Relaxed structures: P4/mmm NbRu(111) on I4/mmm NbGa3(112)

5 cells of NbRu(111) on 3 of NbGa3(112), with [1-21] along [1-31]; the film is strained by −1.7% and −3.7% in the plane and +4.0% along its normal. The learned potential PET-MAD placed the film on the substrate, for up to three pairs of terminations. DFT then relaxed up to 6 Å on each side of the interface, with the rest of the substrate held and the rest of the film rigid, and the same atoms of each slab alone.

The interface (54 Ga, 53 Nb and 35 Ru atoms), relaxed in r2SCAN+rVV10:
142
Lattice="5.1008 5.3442 0 -10.2017 5.3442 0 0 0 40.32" pbc="T T F"
Ga -6.988 5.339 7.325
Ga -1.887 5.339 7.325
Ga 3.213 5.339 7.325
Ga 0.658 1.388 7.679
Ga -4.445 3.962 7.685
Ga 0.656 3.962 7.685
Ga -4.443 6.732 7.679
Ga 0.658 6.732 7.679
Ga -4.445 9.306 7.685
Nb -1.865 2.669 7.848
Nb -6.966 8.014 7.848
Nb -1.865 8.014 7.848
Ga -0.408 2.669 9.997
Ga -3.027 4.025 9.963
Ga 2.073 4.025 9.963
Nb -5.602 5.342 9.984
Nb -0.501 5.342 9.984
Nb 4.6 5.342 9.984
Ga -8.13 6.655 9.961
Ga -3.029 6.655 9.961
Ga 2.072 6.655 9.961
Ga -5.509 8.013 9.997
Ga -0.408 8.013 9.997
Ga -3.027 9.37 9.963
Ga -1.649 1.336 12.274
Nb -4.199 2.672 12.274
Nb 0.901 2.672 12.274
Ga -6.75 4.008 12.274
Ga -1.649 4.008 12.274
Ga 3.452 4.008 12.274
Ga -9.3 5.344 12.274
Ga -4.199 5.344 12.274
Ga 0.901 5.344 12.274
Ga -6.75 6.68 12.274
Ga -1.649 6.68 12.274
Nb -4.199 8.016 12.274
Nb -7.917 5.342 14.546
Nb -2.811 5.338 14.548
Nb 2.287 5.343 14.547
Ga -5.376 6.68 14.529
Ga -5.374 9.357 14.548
Ga -0.274 1.319 14.557
Ga -2.855 2.67 14.58
Ga 2.231 2.672 14.578
Ga -5.352 4.018 14.566
Ga -0.247 4.013 14.597
Ga -0.269 6.667 14.553
Ga -2.806 8.018 14.568
Nb -1.448 2.658 16.812
Ga -4.006 6.671 16.773
Nb -6.499 7.965 16.778
Nb -1.413 8.031 16.843
Ga -4.024 9.351 16.831
Ga 1.103 1.357 16.85
Ga -3.993 3.962 16.947
Ga -6.585 5.329 16.853
Ga 3.534 5.273 16.913
Ga -1.505 5.351 16.871
Ga 1.053 6.679 16.853
Ga 1.176 3.952 16.992
Ga -7.697 4.099 19.046
Nb 5.069 5.351 19.049
Ga 2.498 6.629 18.965
Ga -2.706 6.812 18.965
Nb -0.07 5.327 19.076
Nb -5.141 5.382 19.062
Ga -0.394 2.679 19.193
Ga -7.827 6.741 19.174
Ga -5.416 8.002 19.239
Ga -2.667 4.037 19.28
Ga -0.505 7.86 19.988
Ga 2.427 4.43 20.202
Ru 0.89 2.668 21.216
Ru -6.464 4.792 21.247
Ru -2.337 5.827 21.221
Ru 1.607 7.051 21.262
Ru -5.457 9.297 21.355
Nb -3.121 8.31 21.618
Nb -1.029 1.004 21.744
Nb -4.08 4.111 21.795
Nb -6.971 7.284 21.807
Nb 0.02 5.141 21.865
Ru -0.726 7.701 22.94
Ru -1.674 3.4 22.96
Ru 2.429 4.496 22.984
Ru -8.791 5.586 22.953
Ru -4.715 6.607 22.972
Nb 0.733 2.677 23.822
Nb -6.464 4.809 23.84
Nb -2.35 5.892 23.831
Nb 1.711 6.973 23.855
Nb -5.374 9.139 23.885
Ru -1.005 0.939 24.662
Ru -4.069 4.114 24.658
Ru 0.034 5.166 24.704
Ru -7.096 7.347 24.672
Ru -3.04 8.361 24.68
Nb -1.655 3.328 25.729
Nb 2.444 4.398 25.744
Nb -8.781 5.481 25.729
Nb -4.714 6.523 25.727
Nb -0.628 7.602 25.729
Ru 0.757 2.505 26.603
Ru -6.384 4.642 26.603
Ru -2.303 5.711 26.603
Ru 1.777 6.78 26.603
Ru -5.364 8.918 26.603
Nb -0.919 0.634 27.548
Nb -3.979 3.84 27.548
Nb 0.101 4.909 27.548
Nb -7.04 7.047 27.548
Nb -2.959 8.116 27.548
Ru -1.585 3.078 28.564
Ru 2.496 4.146 28.564
Ru -8.726 5.215 28.564
Ru -4.646 6.284 28.564
Ru -0.565 7.353 28.564
Nb 0.798 2.352 29.42
Nb -6.344 4.49 29.42
Nb -2.263 5.559 29.42
Nb 1.818 6.628 29.42
Nb -5.323 8.765 29.42
Ru -0.894 0.531 30.432
Ru -3.954 3.738 30.432
Ru 0.126 4.807 30.432
Ru -7.015 6.944 30.432
Ru -2.934 8.013 30.432
Nb -1.575 3.029 31.433
Nb 2.506 4.097 31.433
Nb -8.716 5.166 31.433
Nb -4.635 6.235 31.433
Nb -0.555 7.304 31.433
Ru 0.804 2.315 32.154
Ru -6.338 4.452 32.154
Ru -2.257 5.521 32.154
Ru 1.824 6.59 32.154
Ru -5.317 8.728 32.154
Nb -0.898 0.557 33.02
Nb -3.959 3.763 33.02
Nb 0.122 4.832 33.02
Nb -7.019 6.97 33.02
Nb -2.939 8.039 33.02

The strained slab of P4/mmm NbRu(111) alone (35 Nb and 35 Ru atoms), relaxed in r2SCAN+rVV10:
70
Lattice="5.1008 5.3442 0 -10.2017 5.3442 0 0 0 25.6" pbc="T T F"
Ru -3.384 1.927 7.01
Ru 0.699 2.995 7.01
Ru -6.443 5.133 7.01
Ru -2.363 6.202 7.011
Ru -5.425 9.408 7.011
Nb -0.999 1.122 7.536
Nb -4.06 4.327 7.536
Nb 0.021 5.396 7.536
Nb -7.12 7.533 7.536
Nb -3.039 8.604 7.536
Ru -1.685 3.663 8.583
Ru 2.395 4.733 8.584
Ru -8.827 5.8 8.583
Ru -4.745 6.87 8.583
Ru -0.665 7.939 8.584
Nb -3.366 1.837 9.463
Nb 0.716 2.906 9.463
Nb -6.426 5.044 9.463
Nb -2.345 6.113 9.464
Nb -5.406 9.319 9.463
Ru -0.995 1.13 10.323
Ru -4.055 4.336 10.323
Ru 0.026 5.404 10.325
Ru -7.115 7.541 10.324
Ru -3.035 8.612 10.323
Nb -1.637 3.505 11.39
Nb 2.445 4.575 11.39
Nb -8.778 5.643 11.39
Nb -4.696 6.712 11.39
Nb -0.616 7.781 11.39
Ru 0.766 2.665 12.266
Ru -6.375 4.802 12.266
Ru -2.294 5.871 12.266
Ru 1.786 6.94 12.266
Ru -5.355 9.078 12.266
Nb -0.91 0.794 13.21
Nb -3.97 4 13.21
Nb 0.11 5.069 13.21
Nb -7.031 7.207 13.21
Nb -2.95 8.276 13.21
Ru -1.576 3.238 14.227
Ru 2.504 4.307 14.227
Ru -8.717 5.375 14.227
Ru -4.637 6.444 14.227
Ru -0.556 7.513 14.227
Nb 0.806 2.512 15.083
Nb -6.335 4.65 15.083
Nb -2.254 5.719 15.083
Nb 1.827 6.788 15.083
Nb -5.314 8.925 15.083
Ru -0.885 0.691 16.095
Ru -3.945 3.898 16.095
Ru 0.135 4.967 16.095
Ru -7.006 7.104 16.095
Ru -2.925 8.173 16.095
Nb -1.566 3.188 17.096
Nb 2.514 4.257 17.096
Nb -8.707 5.326 17.096
Nb -4.627 6.395 17.096
Nb -0.546 7.464 17.096
Ru 0.812 2.475 17.817
Ru -6.329 4.612 17.817
Ru -2.248 5.681 17.817
Ru 1.833 6.75 17.817
Ru -5.308 8.888 17.817
Nb -0.889 0.717 18.683
Nb -3.95 3.923 18.683
Nb 0.131 4.992 18.683
Nb -7.01 7.13 18.683
Nb -2.93 8.198 18.683

The interface (54 Ga, 53 Nb and 35 Ru atoms), relaxed in r2SCAN+rVV10:
142
Lattice="5.1008 5.3442 0 -10.2017 5.3442 0 0 0 40.32" pbc="T T F"
Ga -6.988 5.339 7.295
Ga -1.887 5.339 7.295
Ga 3.213 5.339 7.295
Ga 0.658 1.388 7.649
Ga -4.443 6.732 7.649
Ga 0.658 6.732 7.649
Ga -4.445 3.962 7.655
Ga 0.656 3.962 7.655
Ga -4.445 9.306 7.655
Nb -1.865 2.669 7.818
Nb -6.966 8.014 7.818
Nb -1.865 8.014 7.818
Ga -3.027 4.025 9.933
Ga 2.073 4.025 9.933
Ga -8.13 6.655 9.931
Ga -3.029 6.655 9.931
Ga 2.072 6.655 9.931
Ga -3.027 9.37 9.933
Ga -0.408 2.669 9.967
Nb -5.602 5.342 9.954
Nb -0.501 5.342 9.954
Nb 4.6 5.342 9.954
Ga -5.509 8.013 9.967
Ga -0.408 8.013 9.967
Ga -1.649 1.336 12.243
Nb -4.199 2.672 12.243
Nb 0.901 2.672 12.243
Ga -6.75 4.008 12.243
Ga -1.649 4.008 12.243
Ga 3.452 4.008 12.243
Ga -9.3 5.344 12.243
Ga -4.199 5.344 12.243
Ga 0.901 5.344 12.243
Ga -6.75 6.68 12.243
Ga -1.649 6.68 12.243
Nb -4.199 8.016 12.243
Ga -0.274 1.318 14.476
Ga 2.308 2.667 14.499
Ga -5.377 3.99 14.509
Ga -0.28 4.026 14.487
Nb -7.915 5.33 14.511
Nb -2.812 5.343 14.544
Nb 2.281 5.344 14.517
Ga -5.35 6.661 14.537
Ga -0.269 6.686 14.536
Ga -5.335 9.339 14.538
Ga -2.786 2.673 14.55
Ga -2.855 8.007 14.593
Ga 1.064 1.311 16.703
Ga 1.036 3.965 16.716
Ga -3.984 4.041 16.762
Ga -6.522 5.307 16.792
Ga 3.738 5.351 16.771
Ga 1.159 6.63 16.79
Nb -6.546 8.01 16.755
Nb -1.41 8.008 16.847
Nb -1.402 2.652 16.871
Ga -1.452 5.349 16.875
Ga -4.004 6.706 16.957
Ga -3.953 9.28 17.001
Ga 2.429 4.174 18.706
Ga -7.767 6.504 18.741
Ga -4.673 2.68 18.948
Ga -2.558 4.091 18.98
Nb 5.013 5.324 19.114
Nb -5.224 5.354 19.144
Nb -0.011 5.349 19.157
Ga -2.599 6.589 19.243
Ga -2.392 1.482 19.415
Ga -2.733 9.276 19.495
Ga 0.322 2.659 19.706
Ga -6.03 8.045 19.694
Nb -0.937 7.753 21.143
Nb -1.397 4.06 21.335
Nb 2.424 4.75 21.253
Nb -8.159 6.122 21.276
Nb -4.16 7.359 21.274
Ru -4.105 4.332 21.432
Ru -0.853 1.292 21.568
Ru 0.295 5.742 22.296
Ru -6.646 7.973 22.357
Ru -2.668 9.178 22.444
Nb -2.949 2.352 22.796
Nb 0.748 2.952 22.882
Nb -5.006 9.998 22.925
Nb -5.732 5.502 23.013
Nb -2.404 6.218 23.047
Ru -0.291 8.117 23.791
Ru 2.737 5.147 23.896
Ru -1.304 4.111 24.194
Ru -8.26 6.216 24.161
Ru -4.371 7.548 24.17
Nb -0.624 1.601 24.763
Nb -3.848 4.735 24.855
Nb 0.457 5.91 24.929
Nb -6.744 8.167 24.915
Nb -2.382 9.128 24.976
Ru -2.963 2.342 25.834
Ru 1.102 3.405 25.815
Ru -1.969 6.574 25.823
Ru -4.972 9.9 25.857
Ru -6.042 5.768 25.974
Nb -5.354 3.143 26.808
Nb -1.274 4.212 26.808
Nb 2.807 5.281 26.808
Nb -8.415 6.35 26.808
Nb -4.334 7.419 26.808
Ru -0.618 1.808 27.753
Ru -3.678 5.014 27.753
Ru 0.402 6.083 27.753
Ru -6.739 8.221 27.753
Ru -2.658 9.29 27.753
Nb -3.004 2.552 28.645
Nb 1.076 3.62 28.645
Nb -6.065 5.758 28.645
Nb -1.984 6.827 28.645
Nb -5.045 10.033 28.645
Ru -5.396 3.293 29.692
Ru -1.315 4.362 29.692
Ru 2.766 5.431 29.692
Ru -8.456 6.5 29.692
Ru -4.375 7.569 29.692
Nb -0.635 1.86 30.598
Nb -3.695 5.067 30.598
Nb 0.385 6.136 30.598
Nb -6.756 8.273 30.598
Nb -2.675 9.342 30.598
Ru -3.023 2.609 31.387
Ru 1.058 3.678 31.387
Ru -6.083 5.815 31.387
Ru -2.003 6.884 31.387
Ru -5.063 10.091 31.387
Nb -5.397 3.268 32.551
Nb -1.316 4.337 32.551
Nb 2.764 5.406 32.551
Nb -8.458 6.475 32.551
Nb -4.377 7.544 32.551
Ru -0.646 1.916 33.044
Ru -3.707 5.123 33.044
Ru 0.374 6.192 33.044
Ru -6.767 8.329 33.044
Ru -2.687 9.398 33.044

The strained slab of P4/mmm NbRu(111) alone (35 Nb and 35 Ru atoms), relaxed in r2SCAN+rVV10:
70
Lattice="5.1008 5.3442 0 -10.2017 5.3442 0 0 0 25.6" pbc="T T F"
Nb -5.308 2.782 6.922
Nb -0.987 3.802 7.038
Nb 2.802 4.886 7.003
Nb -8.109 6.026 6.962
Nb -4.229 6.998 7.062
Ru -0.391 1.159 7.67
Ru -3.471 4.365 7.659
Ru 0.538 5.709 7.867
Ru -6.598 7.833 7.897
Ru -2.478 8.852 7.857
Nb -2.656 2.116 8.566
Nb -5.718 5.32 8.637
Nb -2.05 6.305 8.574
Nb -4.876 9.569 8.566
Nb 1.103 3.108 8.673
Ru -0.094 8.048 9.447
Ru -8.228 5.902 9.501
Ru 2.924 5.052 9.614
Ru -1.206 4.089 9.744
Ru -4.283 7.342 9.769
Nb -0.317 1.546 10.508
Nb -3.752 4.675 10.519
Nb 0.524 5.846 10.541
Nb -6.856 7.95 10.544
Nb -2.321 9.023 10.591
Ru -2.861 2.261 11.394
Ru -1.884 6.534 11.425
Ru -4.927 9.746 11.399
Ru 1.115 3.551 11.621
Ru -5.977 5.693 11.597
Nb -5.311 3.127 12.447
Nb -1.231 4.196 12.447
Nb 2.85 5.264 12.447
Nb -8.372 6.333 12.447
Nb -4.291 7.402 12.447
Ru -0.575 1.791 13.391
Ru -3.636 4.997 13.391
Ru 0.445 6.066 13.391
Ru -6.696 8.204 13.391
Ru -2.615 9.273 13.391
Nb -2.962 2.535 14.283
Nb 1.119 3.604 14.283
Nb -6.022 5.741 14.283
Nb -1.942 6.81 14.283
Nb -5.002 10.017 14.283
Ru -5.353 3.277 15.33
Ru -1.272 4.346 15.33
Ru 2.808 5.414 15.33
Ru -8.413 6.483 15.33
Ru -4.333 7.552 15.33
Nb -0.592 1.843 16.236
Nb -3.652 5.05 16.236
Nb 0.428 6.119 16.236
Nb -6.713 8.257 16.236
Nb -2.632 9.325 16.236
Ru -2.98 2.592 17.026
Ru 1.1 3.661 17.026
Ru -6.041 5.798 17.026
Ru -1.96 6.867 17.026
Ru -5.02 10.074 17.026
Nb -5.354 3.252 18.189
Nb -1.274 4.32 18.189
Nb 2.807 5.389 18.189
Nb -8.415 6.458 18.189
Nb -4.334 7.527 18.189
Ru -0.603 1.9 18.683
Ru -3.664 5.106 18.683
Ru 0.417 6.175 18.683
Ru -6.724 8.313 18.683
Ru -2.644 9.382 18.683
